Relaxed structures: AlHf on amorphous ZrO2

The learned potential PET-MAD made the oxide and the electrode by melting and quenching. DFT then relaxed the atoms toward forces of 0.1 eV/Å.

A periodic stack of oxide and electrode (Al31Hf31O84Zr42), relaxed in r2SCAN:
188
Lattice="10.5 0 0 0 10.5 0 0 0 25.9077" pbc="T T T"
Zr 3.329 2.942 0.018
Zr 1.075 6.391 0.083
Zr 9.254 9.734 0.683
O 7.872 8.021 0.754
Zr 9.931 2.847 0.919
O 4.546 8.406 0.887
O 3.206 0.921 1.015
O 0.405 4.716 1.11
O 0.065 0.855 1.209
Zr 6.653 1.254 1.185
O 5.148 2.941 1.25
O 0.058 8.181 1.291
O 7.892 3.094 1.5
Zr 6.521 4.689 1.675
O 4.804 6.013 1.74
O 2.605 3.152 1.994
O 7.722 10.132 1.999
O 2.067 6.516 2.111
O 2.428 9.197 2.144
Zr 1.708 0.566 2.391
O 7.61 6.067 2.503
Zr 3.91 7.65 2.651
Zr 7.404 8.015 2.709
O 10.493 2.993 2.97
Zr 1.394 4.586 2.997
O 5.844 1.26 3.172
Zr 0.819 8.017 3.232
Zr 4.258 2.715 3.25
O 5.838 4.108 3.637
O 5.635 8.095 3.692
O 0.452 10.03 3.672
O 2.796 1.21 3.958
O 0.323 6.064 3.995
O 8.989 8.201 3.977
O 3.102 4.289 4.158
O 2.739 7.901 4.349
O 8.53 1.017 4.371
O 8.621 4.711 4.672
Zr 9.377 2.853 4.789
Zr 6.526 0.944 5.134
Zr 9.318 6.541 5.349
O 4.587 2.172 5.385
Zr 6.612 4.676 5.413
Zr 9.673 10.017 5.371
O 0.899 3.253 5.506
O 7.178 6.664 5.479
O 4.986 10.008 5.461
O 0.4 8.126 5.555
Zr 3.253 0.5 5.816
O 7.3 2.755 5.86
O 7.57 9.723 5.997
Zr 6.058 8.266 6.09
Zr 3.053 3.713 6.152
Zr 2.306 7.553 6.278
O 0.92 0.253 6.353
O 4.881 4.76 6.472
O 2.278 5.602 6.619
O 4.395 7.449 6.914
O 2.726 1.908 7.173
Hf 0.41 2.129 7.161
O 2.819 9.4 7.228
Hf 7.952 2.428 7.86
Al 9.089 4.899 7.898
Hf 0.877 9.582 8.207
Hf 7.994 9.923 8.181
Hf 4.507 5.735 8.28
Hf 1.365 5.344 8.437
Al 9.511 7.434 8.424
Hf 4.274 8.98 8.716
Al 5.671 0.872 8.929
Al 6.841 7.436 9.064
Hf 2.433 2.359 9.197
Al 7.115 4.733 9.642
Al 10.115 1.124 9.708
Al 5.067 3.337 9.864
Al 2.828 7.097 9.986
Hf 10.134 3.875 10.356
Al 0.478 6.98 10.748
Al 9.524 9.219 10.685
Hf 7.431 1.825 10.924
Hf 2.09 9.621 11.058
Hf 2.779 4.509 11.41
Hf 6.665 9.47 11.365
Hf 4.311 1.2 11.482
Hf 8.31 6.508 11.508
Hf 5.174 6.814 11.478
Al 1.411 1.946 11.716
Hf 6.223 4.111 12.52
Al 0.198 5.392 12.745
Al 2.402 7.11 12.726
Al 8.931 3.278 12.775
Al 9.135 0.385 13.008
Hf 4.195 9.241 13.326
Hf 10.253 8.153 13.376
Al 1.429 0.172 13.561
Hf 6.332 0.983 13.722
Al 3.848 2.996 13.71
Al 6.748 7.739 13.76
Hf 0.961 3.086 14.212
Hf 4.407 5.914 14.38
Hf 8.61 5.383 14.738
Al 1.472 5.825 15.052
Hf 8.552 2.4 15.344
Al 5.895 3.564 15.31
Al 3.418 0.867 15.377
Hf 2.015 8.712 15.533
Hf 8.564 9.392 15.471
Al 0.287 0.834 15.902
Hf 5.078 8.963 16.155
Al 3.009 3.557 16.283
Al 6.682 6.703 16.342
Al 10.155 7.02 16.474
Al 6.798 0.837 16.633
Hf 0.068 3.971 17.076
Al 7.437 4.077 17.317
Hf 3.541 6.428 17.288
Al 0.162 9.299 17.776
Al 4.608 0.811 17.883
Al 7.636 9.288 17.982
Hf 1.887 1.313 18.215
Al 3.026 9.063 18.224
Hf 9.287 1.351 18.45
O 6.695 4.299 18.967
O 4.448 5.622 19.007
O 9.918 4.136 19.069
Zr 6.348 6.727 19.273
O 0.18 8.315 19.444
O 5.354 1.462 19.463
Zr 10.161 6.392 19.493
O 1.589 5.66 19.582
O 6.983 8.776 19.56
O 0.409 1.681 19.896
O 2.921 2.456 19.857
O 8.04 2.124 19.975
O 8.171 6.188 19.994
Zr 4.835 3.554 20.156
Zr 7.032 0.311 20.37
Zr 1.297 3.665 20.395
Zr 3.189 6.786 20.39
Zr 0.705 10.084 20.476
Zr 3.657 0.488 20.604
Zr 8.242 4.074 20.562
O 9.066 10.285 20.731
O 5.179 7.146 20.93
O 2.786 8.904 20.872
O 3.349 4.66 21.194
O 10.12 5.081 21.364
O 6.226 4.261 21.475
O 5.4 10.016 21.54
O 4.676 2.052 21.835
O 2.054 0.425 22.015
O 0.281 8.805 22.261
O 2.521 6.877 22.37
O 1.488 3.266 22.515
O 8.546 3.405 22.491
O 7.379 0.579 22.709
Zr 5.528 8.141 22.661
O 7.532 8.253 22.697
Zr 9.006 9.65 22.694
Zr 2.161 8.776 23.033
Zr 2.822 4.952 23.226
O 10.021 0.893 23.382
Zr 5.258 0.977 23.393
O 7.781 5.732 23.42
O 4.73 6.095 23.446
Zr 9.711 4.96 23.471
Zr 6.091 4.503 23.56
O 4.15 9.488 23.598
Zr 1.463 1.5 23.714
Zr 8.387 2 23.936
O 4.197 3.73 24.091
O 1.077 5.489 24.053
O 6.438 2.554 24.195
O 3.484 1.375 24.42
O 1.695 10.063 24.622
O 5.904 7.868 24.661
O 9.054 9.104 24.684
Zr 7.882 7.366 24.77
O 9.401 3.514 24.907
O 9.657 6.401 25.085
O 2.649 7.72 25.087
O 1.372 2.606 25.435
O 5.564 0.357 25.633
O 6.305 5.326 25.596
Zr 4.519 6.61 25.65
O 2.969 5.16 25.666
Zr 3.557 9.875 25.688
O 8.385 1.112 25.827

A periodic stack of oxide and electrode (Al31Hf31O84Zr42), relaxed in r2SCAN:
188
Lattice="10.5 0 0 0 10.5 0 0 0 26.2237" pbc="T T T"
O 2.754 8.732 0.031
Zr 7.197 5.752 0.183
Zr 2.317 3.375 0.306
Zr 9.558 3.438 0.548
O 3.123 1.414 0.634
O 0.829 4.859 0.795
Zr 9.376 9.198 1.113
O 7.652 3.302 1.191
O 0.565 2.478 1.525
O 8.915 5.377 1.537
O 3.375 6.724 1.522
O 0.396 7.397 1.488
O 6.123 1.329 1.926
O 8.958 0.629 2.029
O 3.758 3.556 2.01
O 6.098 5.476 1.976
Zr 2.237 8.533 2.034
O 0.729 9.9 1.962
O 8.296 8.172 2.433
Zr 4.168 1.541 2.472
O 3.757 9.925 2.563
Zr 4.199 5.323 2.847
Zr 0.259 5.738 2.755
Zr 0.402 1.114 3.046
Zr 7.556 4.592 3.121
O 2.327 1.829 3.549
Zr 7.624 0.918 3.56
O 2.12 5.37 3.609
O 6.347 9.726 3.778
O 7.054 2.871 3.868
O 9.512 4.662 3.895
O 2.397 8.31 4.03
O 9.517 1.923 4.258
Zr 7.695 8.317 4.336
O 4.369 6.927 4.356
O 0.095 7.036 4.411
O 8.996 9.827 4.425
O 4.705 1.497 4.476
O 5.282 4.49 4.488
Zr 4.441 9.081 4.451
O 7.447 6.188 4.572
O 1.079 0.103 4.833
Zr 2.204 6.648 5.244
Zr 2.696 1.291 5.472
Zr 5.863 2.723 5.635
O 7.42 1.315 5.704
Zr 0 9.191 5.718
Zr 9.311 5.776 5.757
Zr 5.616 6.124 5.909
O 5.987 8.28 5.901
O 3.639 10.044 5.915
O 8.833 7.888 6.211
Zr 9.345 1.98 6.293
O 1.09 2.418 6.325
O 8.605 3.929 6.398
O 0.807 5.384 6.467
O 3.424 5.564 6.571
O 3.853 2.623 6.71
O 1.355 7.976 6.662
O 9.908 0.103 7.046
O 5.731 4.396 7.182
Zr 2.093 3.906 7.331
Al 8.364 7.362 7.991
Hf 5.558 8.668 7.958
Hf 7.615 4.4 8.157
Hf 0.782 6.712 8.203
Al 4.876 2.93 8.315
Hf 4.228 5.975 8.519
Al 9.508 0.152 8.827
Al 2.939 8.677 9.187
Hf 6.941 1.467 9.517
Al 9.388 2.629 9.588
Al 0.641 4.293 9.757
Al 6.681 6.583 9.856
Hf 4.213 0.547 10.181
Al 3.144 3.525 10.159
Al 0.296 8.872 10.219
Hf 7.697 9.164 10.356
Hf 1.188 1.312 10.793
Hf 2.217 6.333 10.759
Hf 9.444 6.44 10.767
Al 4.85 8.187 10.975
Hf 7.532 4.183 11.193
Al 4.812 5.395 11.36
Al 5.333 2.608 11.79
Al 8.867 1.472 11.909
Hf 2.369 9.218 12.119
Hf 10.494 4.148 12.559
Hf 6.403 10.466 12.593
Hf 6.971 7.296 12.66
Al 0.781 6.979 13.027
Hf 9.674 9.334 12.978
Al 3.671 0.972 13.118
Hf 2.899 3.757 13.164
Hf 3.58 6.811 13.604
Hf 0.909 1.299 13.75
Al 5.718 4.751 13.702
Al 8.097 3.536 13.842
Al 8.582 0.991 14.624
Hf 9.075 6.289 14.633
Hf 5.716 2.143 14.767
Al 7.604 8.9 14.89
Hf 1.658 8.958 14.926
Hf 4.704 9.422 14.912
Al 1.446 5.748 15.256
Al 5.842 6.843 15.37
Hf 10.418 3.444 15.482
Hf 3.938 4.369 15.909
Hf 2.928 1.395 16.154
Hf 7.139 4.604 16.327
Al 9.876 8.427 16.451
Al 3.332 7.269 16.564
Al 6.751 0.077 16.774
Hf 0.041 0.719 16.805
Al 8.169 2.197 17.027
Al 9.757 5.763 17.318
Hf 7.507 7.749 17.526
Hf 5.373 2.49 17.826
Al 1.746 9.175 17.838
Al 4.382 10.173 17.769
Al 5.307 6.001 17.906
Hf 1.676 3.675 18.028
O 0.403 5.294 18.691
Al 1.828 1.134 19.029
O 7.801 8.855 19.235
Al 9.612 1.861 19.302
Zr 2.646 6.549 19.442
O 2.886 4.474 19.485
Zr 9.806 9.008 19.49
O 4.112 9.607 19.455
O 1.455 8.371 19.561
O 5.439 3.137 19.759
Zr 6.033 9.398 20.14
O 8.919 3.318 20.172
O 9.297 0.412 20.403
O 9.499 7.037 20.544
Zr 10.122 5.018 20.633
Zr 3.591 3 20.734
O 3.827 7.303 20.835
O 6.613 0.553 21.145
O 1.438 5.897 21.067
Zr 2.758 9.489 21.133
Zr 6.849 3.772 21.164
O 6.653 7.753 21.209
O 3.428 1.108 21.553
O 4.72 9.435 21.985
O 8.453 5.068 22.069
O 5.761 5.184 22.118
Zr 8.438 0.561 22.243
O 5.25 2.767 22.244
Zr 8.364 7.157 22.262
Zr 5.062 7.4 22.54
O 9.201 9.11 22.518
O 1.332 10.352 22.482
O 7.706 2.557 22.586
O 2.904 3.751 22.64
O 0.346 4.189 22.593
O 2.078 7.906 22.675
Zr 5.227 0.84 22.896
O 10.059 1.664 23.012
Zr 1.654 1.897 23.012
Zr 1.856 5.706 22.993
O 10.181 6.836 23.51
Zr 0.488 8.783 23.524
Zr 9.198 3.5 23.572
O 6.921 10.361 23.641
O 3.93 6.045 23.661
O 6.899 7.405 23.671
Zr 4.962 4.1 23.903
O 3.337 0.855 24.007
O 4.582 8.512 24.422
O 5.627 2.109 24.788
O 1.333 2.789 24.888
O 6.575 4.716 24.852
O 1.751 6.431 24.993
O 9.325 4.848 25.209
Zr 6.72 8.764 25.184
O 8.73 2.296 25.307
O 0.057 8.754 25.479
O 3.718 4.498 25.602
Zr 3.726 6.94 25.641
Zr 3.707 10.384 25.667
Zr 10.398 6.561 25.776
O 8.377 7.435 25.989
O 8.038 10.113 26.082
O 5.579 10.268 26.127
Zr 6.97 1.466 26.218
O 5.744 7.144 26.204

A periodic stack of oxide and electrode (Al31Hf31O84Zr42), relaxed in r2SCAN:
188
Lattice="10.5 0 0 0 10.5 0 0 0 26.1401" pbc="T T T"
O 2.729 2.718 0.08
Zr 7.533 9.997 0.059
Zr 3.981 4.548 0.263
Zr 7.369 2.642 0.388
O 9.11 3.93 0.457
O 5.632 5.828 0.511
O 1.608 8.362 0.713
O 0.597 1.354 0.809
O 2.554 5.864 0.815
O 9.627 9.465 0.822
O 2.779 0.081 0.995
O 6.056 0.59 1.125
O 8.445 1.126 1.167
O 7.957 6.194 1.694
O 0.956 3.798 1.763
O 0.017 6.208 1.995
Zr 5.954 7.199 2.048
O 7.206 8.855 2.024
Zr 2.254 2.131 2.143
Zr 9.244 7.828 2.14
O 4.512 8.633 2.076
O 7.004 3.532 2.191
O 4.262 1.656 2.353
O 3.707 4.165 2.413
Zr 9.829 0.576 2.517
Zr 9.276 4.415 2.553
Zr 2.426 9.147 2.66
Zr 1.909 5.316 2.902
Zr 5.537 10.287 3.027
O 1.444 0.533 3.119
O 0.188 8.996 3.065
O 9.785 2.48 3.29
Zr 5.411 3.094 3.291
O 2.4 7.232 3.367
O 5.846 6.681 3.903
O 3.741 10.19 3.959
O 8.771 10.415 4.108
O 6.247 1.397 4.16
O 2.047 2.68 4.236
O 8.18 4.663 4.249
O 0.191 4.829 4.19
O 8.906 7.546 4.166
O 6.321 9.323 4.688
O 2.647 5.316 4.977
O 1.796 9.185 5.024
O 5.307 3.927 5.106
Zr 10.175 9.236 5.098
Zr 2.372 0.756 5.172
Zr 10.402 2.806 5.336
Zr 9.375 5.975 5.39
Zr 2.5 7.316 5.52
O 0.329 0.754 5.581
O 8.456 2.137 5.646
Zr 7.325 0.36 5.744
Zr 6.282 7.558 5.676
O 3.918 1.883 5.923
Zr 7.217 3.737 6.002
O 0.38 7.318 6.08
Zr 3.379 3.889 6.194
O 4.36 7.386 6.239
O 7.542 5.997 6.403
O 8.495 9.064 6.396
O 9.475 4.292 6.623
O 1.541 2.905 6.801
Al 4.402 1.228 7.49
O 4.467 5.028 7.495
Al 0.826 7.576 7.947
Al 8.499 8.677 8.153
Al 5.723 9.593 8.25
Al 6.779 1.758 8.35
Hf 3.842 6.916 8.32
Hf 8.466 4.96 8.422
Al 2.765 9.858 8.455
Hf 1.509 2.176 8.719
Hf 5.513 4.291 9.094
Al 0.955 5.282 9.216
Al 9.234 1.83 9.296
Al 6.507 7.224 9.479
Al 10.471 9.928 9.487
Hf 4.392 1.568 10.277
Al 3.008 4.279 10.258
Hf 9.495 6.985 10.28
Al 1.994 7.822 10.447
Hf 7.639 10.081 10.4
Hf 4.641 9.253 10.903
Al 7.213 2.475 10.961
Al 2.016 0.073 11.064
Hf 9.86 3.98 11.152
Al 7.24 5.187 11.322
Hf 4.402 6.423 11.459
Al 1.804 2.627 11.779
Al 7.244 7.797 12.03
Hf 9.657 1.077 12.091
Hf 10.486 8.823 12.206
Hf 4.907 3.624 12.309
Hf 1.367 5.819 12.387
Al 6.159 0.785 12.785
Al 2.794 8.412 12.913
Hf 3.296 0.861 13.571
Al 6.117 5.878 13.617
Hf 9.018 5.953 13.641
Hf 7.563 3.231 13.946
Hf 10.483 3.053 14.032
Al 2.704 3.799 13.985
Hf 5.389 8.758 14.026
Hf 8.447 9.431 14.116
Al 0.635 7.839 14.677
Al 0.509 0.159 14.771
Hf 3.575 6.376 14.813
Al 4.909 3.275 15.308
Al 1.033 5.19 15.467
Al 2.946 9.224 15.473
Hf 8.483 1.224 16.077
Hf 5.156 0.442 16.222
Hf 2.132 2.228 16.221
Hf 6.535 5.67 16.304
Hf 9.157 4.016 16.52
Al 9.285 6.864 16.461
Al 7.167 8.593 16.46
Hf 1.625 7.298 17.241
Hf 3.712 4.946 17.449
Hf 4.579 7.939 17.495
Hf 9.834 9.405 17.527
Al 2.116 10.293 17.795
Hf 6.291 2.853 17.893
Al 10.445 1.665 18.143
Al 7.142 10.452 18.278
O 1.397 6.658 19.106
Zr 4.545 0.151 19.538
O 3.42 4.806 19.476
O 4.419 8.405 19.547
O 6.857 3.999 19.642
O 2.479 10.492 19.61
O 4.962 2.163 19.66
O 9.904 8.665 19.711
O 0.356 1.919 20.004
O 6.552 10.151 20.044
Zr 3.226 6.868 20.052
O 9.679 5.117 20.211
Zr 0.578 10.314 20.384
Zr 4.889 3.936 20.533
Zr 0.157 6.88 20.649
Zr 8.053 8.98 20.745
O 7.055 6.836 20.902
Zr 7.843 4.863 21.047
Zr 0.267 3.553 21.126
O 1.768 8.138 21.274
O 9.152 0.009 21.617
O 1.36 5.403 21.567
O 4.151 5.957 21.748
O 4.12 0.313 21.805
O 9.012 3.285 22.03
O 9.377 7.58 22.079
O 3.95 3.207 22.245
O 6.234 4.529 22.243
O 1.424 0.088 22.26
Zr 5.862 6.957 22.534
O 6.686 1.599 22.566
O 1.509 3.052 22.646
O 6.998 8.88 22.618
Zr 2.797 1.435 22.855
O 4.427 8.45 22.978
Zr 2.662 4.871 23.093
Zr 2.371 8.766 23.119
Zr 8.664 1.304 23.23
Zr 5.586 10.309 23.17
Zr 5.742 3.146 23.782
O 7.357 6.479 23.776
O 2.407 6.837 23.946
Zr 8.923 8.056 23.995
O 4.467 1.523 24.117
O 4.298 4.663 24.378
O 0.591 8.564 24.41
O 8.765 10.02 24.391
O 10.113 2.029 24.46
O 2.554 10.446 24.499
O 1.37 4.681 24.815
O 7.272 1.4 24.913
O 7.209 4.056 24.883
O 5.526 9.899 25.146
O 9.681 6.476 25.236
Zr 1.205 6.712 25.612
O 7.632 7.983 25.724
Zr 7.725 5.818 25.753
Zr 0.481 3.157 25.853
Zr 1.029 10.042 25.934
Zr 4.355 0.92 26.128
O 5.309 2.872 26.114

A periodic stack of oxide and electrode (Al31Hf31O84Zr42), relaxed in r2SCAN:
188
Lattice="10.5 0 0 0 10.5 0 0 0 25.4109" pbc="T T T"
Zr 0.252 7.662 0.066
O 5.972 4.17 0.22
Zr 7.099 8.964 0.195
O 8.562 3.394 0.284
Zr 7.768 5.557 0.267
O 8.009 0.293 0.373
Zr 6.65 2.053 0.357
Zr 3.831 10.331 0.5
Zr 4.372 5.639 0.622
O 2.627 6.506 1.032
O 10.367 1.632 1.08
O 8.271 7.528 1.189
O 2.538 1.246 1.335
O 0.42 4.107 1.476
O 10.357 9.398 1.471
O 3.393 4.155 1.697
O 5.557 9.286 1.696
O 5.076 1.421 1.751
O 0.211 6.816 1.955
O 2.884 9.325 2.106
O 7.884 4.881 2.248
O 7.444 2.027 2.284
Zr 9.216 3.03 2.342
O 5.163 6.478 2.3
Zr 1.681 5.396 2.402
Zr 1.061 0.319 2.474
Zr 3.655 2.499 2.878
Zr 9.289 7.952 3.017
Zr 6.431 0.36 3.188
Zr 4.153 8.18 3.168
O 8.127 9.725 3.364
O 10.072 1.469 3.572
Zr 6.481 5.433 3.584
O 2.194 1.495 3.837
O 2.632 6.709 3.855
O 9.96 3.944 4.046
O 7.613 7.09 3.969
O 5.022 3.92 4.062
O 2.34 4.057 4.117
O 0.141 9.247 4.091
O 5.483 9.287 4.329
O 4.844 1.336 4.426
O 10.31 6.736 4.592
O 7.376 1.335 4.801
O 2.919 9.127 4.779
O 5.14 6.559 4.931
Zr 0.882 2.667 5.04
Zr 9.188 0.162 5.07
O 7.388 4.306 5.095
Zr 3.563 5.295 5.287
Zr 1.341 7.938 5.272
Zr 6.124 2.715 5.601
Zr 9.303 5.184 5.563
O 0.589 0.697 5.697
Zr 6.606 7.952 5.751
Zr 4.088 10.376 5.859
O 7.842 9.501 6.21
O 0.646 4.473 6.279
O 8.096 6.642 6.371
O 2.536 6.579 6.502
O 4.429 4.063 6.781
O 4.955 8.882 6.845
O 5.11 1.416 7.12
Al 8.711 2.115 7.344
Hf 0.788 0.806 7.668
Hf 3.376 2.387 7.954
Al 0.284 8.531 8.082
Hf 0.3 3.963 8.179
Hf 8.203 9.87 8.207
Al 2.547 6.822 8.287
Hf 8.392 6.809 8.299
Al 5.238 7.714 8.27
Hf 5.224 4.743 8.615
Hf 6.31 1.654 8.842
Al 7.989 4.135 8.841
Hf 2.651 9.63 9.584
Al 9.246 1.862 9.863
Al 2.608 4.618 9.871
Al 5.915 9.308 10.123
Hf 1.636 1.896 10.316
Al 6.595 6.375 10.323
Hf 0.705 7.036 10.415
Al 10.424 10.075 10.515
Al 8.497 8.28 10.68
Al 4.475 2.633 10.806
Hf 3.844 7.145 10.849
Al 0.263 4.2 11.135
Al 7.253 3.119 11.331
Hf 7.555 0.319 11.743
Hf 8.743 5.861 12.171
Al 6.511 7.853 12.412
Al 4.567 9.767 12.447
Hf 1.768 9.166 12.511
Hf 5.626 5.048 12.575
Hf 10.203 1.686 12.66
Hf 2.894 4.055 12.703
Al 2.784 1.215 12.787
Al 1.293 6.448 13.011
Hf 9.214 8.814 13.366
Hf 5.486 1.833 13.68
Al 0.258 4.107 13.832
Hf 7.894 3.66 14.1
Hf 4.104 7.268 14.192
Al 6.398 9.522 14.451
Al 8.292 0.909 14.76
Hf 7.029 6.561 14.781
Al 0.444 0.111 14.883
Al 2.014 2.376 14.994
Al 9.782 6.223 14.967
Al 4.987 4.241 15.088
Al 1.351 8.071 15.148
Hf 2.201 5.275 15.408
Hf 3.538 10.164 15.385
Hf 8.552 8.853 16.526
Al 5.719 8.076 16.686
Hf 10.232 3.692 16.783
Hf 6.93 2.778 16.914
Hf 3.773 2.347 17.17
Al 8.065 5.624 17.196
Al 0.78 9.617 17.228
Al 5.791 0.106 17.274
Hf 3.034 7.838 17.464
Hf 0.245 6.742 17.598
Hf 5.138 5.291 17.678
Al 2.309 4.869 18.009
O 4.914 7.345 18.313
O 0.035 3.021 18.635
O 0.76 10.485 18.803
O 7.48 2.345 18.881
O 7.163 6.089 18.88
O 3.099 1.726 19.071
O 5.729 10.491 19.219
Zr 7.77 0.381 19.46
Zr 8.468 7.505 19.481
O 2.981 8.553 19.59
Zr 7.143 4.193 19.738
O 5.105 4.894 19.815
O 10.488 6.917 19.75
Zr 0.87 1.688 19.858
Zr 0.528 4.834 20.12
Zr 0.832 8.889 20.1
Zr 3.547 3.525 20.238
Zr 3.898 10.486 20.164
Zr 4.136 6.842 20.305
O 9.042 9.379 20.322
O 9.459 1.498 20.572
O 8.946 4.584 20.729
O 2.591 5.488 20.703
O 1.972 10.469 21.145
O 1.641 2.962 21.304
O 4.211 1.612 21.502
O 5.682 6.847 21.512
O 7.175 0.402 21.563
O 6.657 3.373 21.559
O 8.437 7.272 21.729
O 4.627 9.536 21.86
O 0.499 5.582 22.12
O 0.355 8.787 22.14
Zr 8.411 2.177 22.192
O 3.248 7.465 22.176
O 3.82 4.049 22.281
Zr 8.699 9.223 22.416
Zr 9.058 5.578 22.638
Zr 2.362 5.656 22.877
Zr 5.448 0.576 22.956
Zr 2.255 9.111 23.124
O 9.195 0.571 23.225
Zr 2.669 2.318 23.185
O 9.517 3.515 23.173
Zr 5.627 3.981 23.311
Zr 5.21 7.622 23.303
O 6.776 9.035 23.487
O 7.285 5.224 23.617
O 6.92 2.152 23.697
O 3.245 0.404 23.78
O 4.347 5.743 23.972
O 1.565 7.16 24.042
O 0.884 1.707 24.119
O 4.514 2.484 24.156
O 1.905 4.075 24.172
O 3.919 8.647 24.55
O 9.202 8.722 24.451
O 9.624 5.869 24.729
O 1.232 9.533 24.846
Zr 0.114 3.383 24.95
O 5.651 0.256 24.985
Zr 10.03 0.202 25.054
O 6.183 7.024 25.191

A periodic stack of oxide and electrode (Al31Hf31O84Zr42), relaxed in r2SCAN:
188
Lattice="10.5 0 0 0 10.5 0 0 0 25.6514" pbc="T T T"
Zr 2.535 3.009 0.215
Zr 2.486 8.433 0.233
Zr 10.118 0.665 0.325
Zr 7.802 3.249 0.555
O 4.111 9.497 0.616
Zr 10.182 6.061 0.654
O 3.699 4.517 0.793
O 1.346 9.99 0.92
O 6.498 9.963 1.045
O 1.179 4.501 1.148
O 3.66 1.561 1.192
O 6.624 7.309 1.183
O 1.041 1.959 1.345
O 3.873 7.034 1.338
O 1.269 7.122 1.31
O 6.3 4.653 1.647
O 6.354 2.04 1.668
O 9.047 4.646 1.675
O 9.121 9.862 1.69
O 8.934 1.921 1.832
Zr 5.172 8.538 2.112
O 9.237 7.131 2.164
Zr 2.595 5.63 2.282
Zr 7.536 0.511 2.574
Zr 2.422 0.681 2.559
Zr 10.487 3.283 2.736
Zr 7.521 6.169 2.741
O 3.562 9.506 3.191
Zr 5.733 3.295 3.262
Zr 9.715 8.756 3.332
O 3.925 4.466 3.469
O 4.199 1.828 3.616
O 0.911 4.935 3.604
O 6.205 9.576 3.614
O 0.854 10.049 3.635
O 1.658 2.296 3.72
O 5.697 6.979 3.657
O 7.411 4.473 3.92
O 2.803 6.851 4.115
O 8.787 10.434 4.204
O 6.689 1.562 4.26
O 8.25 7.577 4.42
O 9.74 2.561 4.473
Zr 4.789 0.259 4.84
O 0.387 7.741 4.777
Zr 2.252 8.815 4.875
O 2.631 0.407 5.052
Zr 4.563 5.818 5.126
Zr 0.558 1.156 5.225
Zr 3.205 2.878 5.201
O 5.309 3.81 5.381
Zr 1.137 5.928 5.409
Zr 6.492 8.227 5.403
O 4.232 8.813 5.665
Zr 7.921 0.686 5.896
O 2.842 4.831 5.885
O 6.55 6.135 5.944
Zr 7.881 4.501 5.984
O 9.661 5.52 6.073
O 6.226 10.173 6.235
O 4.449 1.652 6.337
Hf 9.317 7.714 6.424
O 1.626 2.411 6.479
O 7.554 2.573 6.713
O 9.752 1.204 6.858
Hf 5.55 2.989 7.413
Hf 4.132 8.584 7.714
Hf 3.079 5.455 7.912
Al 1.265 7.789 7.864
Al 9.073 2.502 8.017
Hf 6.058 6.333 7.968
Hf 10.272 5.116 8.196
Al 7.189 9.099 8.316
Hf 9.866 10.084 8.257
Hf 1.956 2.628 8.522
Al 2.185 10.22 9.141
Al 9.149 7.368 9.171
Al 7.615 4.378 9.254
Al 4.439 0.968 9.403
Hf 7.264 1.138 9.91
Hf 4.694 3.889 9.99
Al 4.093 6.849 10.001
Hf 9.887 3.055 10.678
Hf 1.756 5.024 10.712
Al 6.779 6.529 10.72
Hf 1.294 8.079 10.768
Al 0.14 0.292 10.856
Al 8.555 9.159 10.903
Hf 5.425 9.103 11.24
Al 2.224 2.369 11.38
Al 7.043 3.379 11.656
Hf 9.486 5.969 11.771
Al 2.718 10.311 11.925
Al 5.123 1.418 12.001
Al 3.668 6.788 12.504
Al 4.022 3.997 12.674
Hf 7.984 0.725 12.924
Al 0.29 1.534 13.115
Al 7.64 8.224 13.238
Hf 6.463 5.625 13.363
Al 1.214 6.826 13.396
Hf 10.336 9.259 13.407
Al 8.716 3.818 13.483
Hf 1.017 4.107 13.7
Hf 3.02 1.694 14.131
Al 5.175 7.955 14.224
Hf 6.15 2.764 14.339
Hf 2.768 9.079 14.43
Al 5.538 10.496 14.551
Hf 9.193 6.31 14.851
Hf 4.009 5.377 15.043
Hf 9.272 2.098 15.494
Al 0.928 0.343 15.716
Hf 8.458 9.585 15.73
Al 1.499 5.915 15.972
Al 6.511 6.916 16.035
Al 0.476 8.31 16.121
Al 1.863 3.079 16.314
Hf 7.231 4.37 16.505
Al 4.549 3.072 16.793
Al 10.046 4.402 16.843
Hf 3.604 0.395 16.895
Hf 3.604 7.682 17.035
Al 5.915 9.241 16.974
Hf 6.908 1.346 17.19
Hf 8.71 7.042 17.936
O 2.991 0.532 18.855
O 3.33 7.545 19.038
O 7.433 1.418 19.138
O 10.354 6.906 19.155
Zr 2.489 2.539 19.251
O 2.411 4.651 19.514
O 0.509 2.726 19.627
O 5.282 5.076 19.701
O 7.498 7.216 19.657
O 9.033 4.378 19.835
Zr 3.599 9.397 19.939
O 5.596 9.961 19.938
Zr 9.024 2.38 19.996
Zr 0.465 5.077 20.081
Zr 7.147 5.205 20.198
Zr 3.721 5.993 20.409
O 4.02 2.416 20.578
O 1.62 9.53 20.637
Zr 5.897 1.439 20.701
O 8.927 9.302 20.686
Zr 0.098 8.185 20.777
Zr 6.934 8.741 20.947
O 7.161 3.131 20.99
O 1.742 6.704 21.254
O 4.816 7.752 21.414
O 9.703 6.542 21.702
O 7.126 0.185 21.817
O 9.529 1.573 21.84
O 0.688 4.317 21.914
O 3.761 10.106 21.927
O 1.876 1.889 22.133
O 3.43 4.925 22.122
O 6.96 5.596 22.183
O 5.454 2.178 22.564
Zr 1.772 10.432 22.572
Zr 3.573 2.936 22.665
O 0.119 9.094 22.682
Zr 8.939 10.262 22.756
O 7.696 8.329 22.923
O 8.82 3.998 23.045
Zr 1.762 5.731 23.101
Zr 6.752 3.643 23.17
Zr 0.004 2.853 23.26
Zr 8.654 6.168 23.322
Zr 4.379 8.534 23.321
O 0.393 0.827 24.02
O 4.982 4.337 24.048
O 1.913 3.735 24.051
O 2.646 9.431 24.081
O 2.953 7.005 24.218
O 5.642 9.904 24.168
O 0.088 5.74 24.305
O 3.662 1.841 24.443
O 5.667 7.313 24.452
O 8.563 10.219 24.749
O 6.745 2.205 24.801
O 7.333 4.894 24.917
O 8.777 7.247 25.124
Zr 7.235 8.615 25.134
O 9.561 2.634 25.164
Zr 5.197 0.91 25.499
Zr 5.34 5.595 25.573
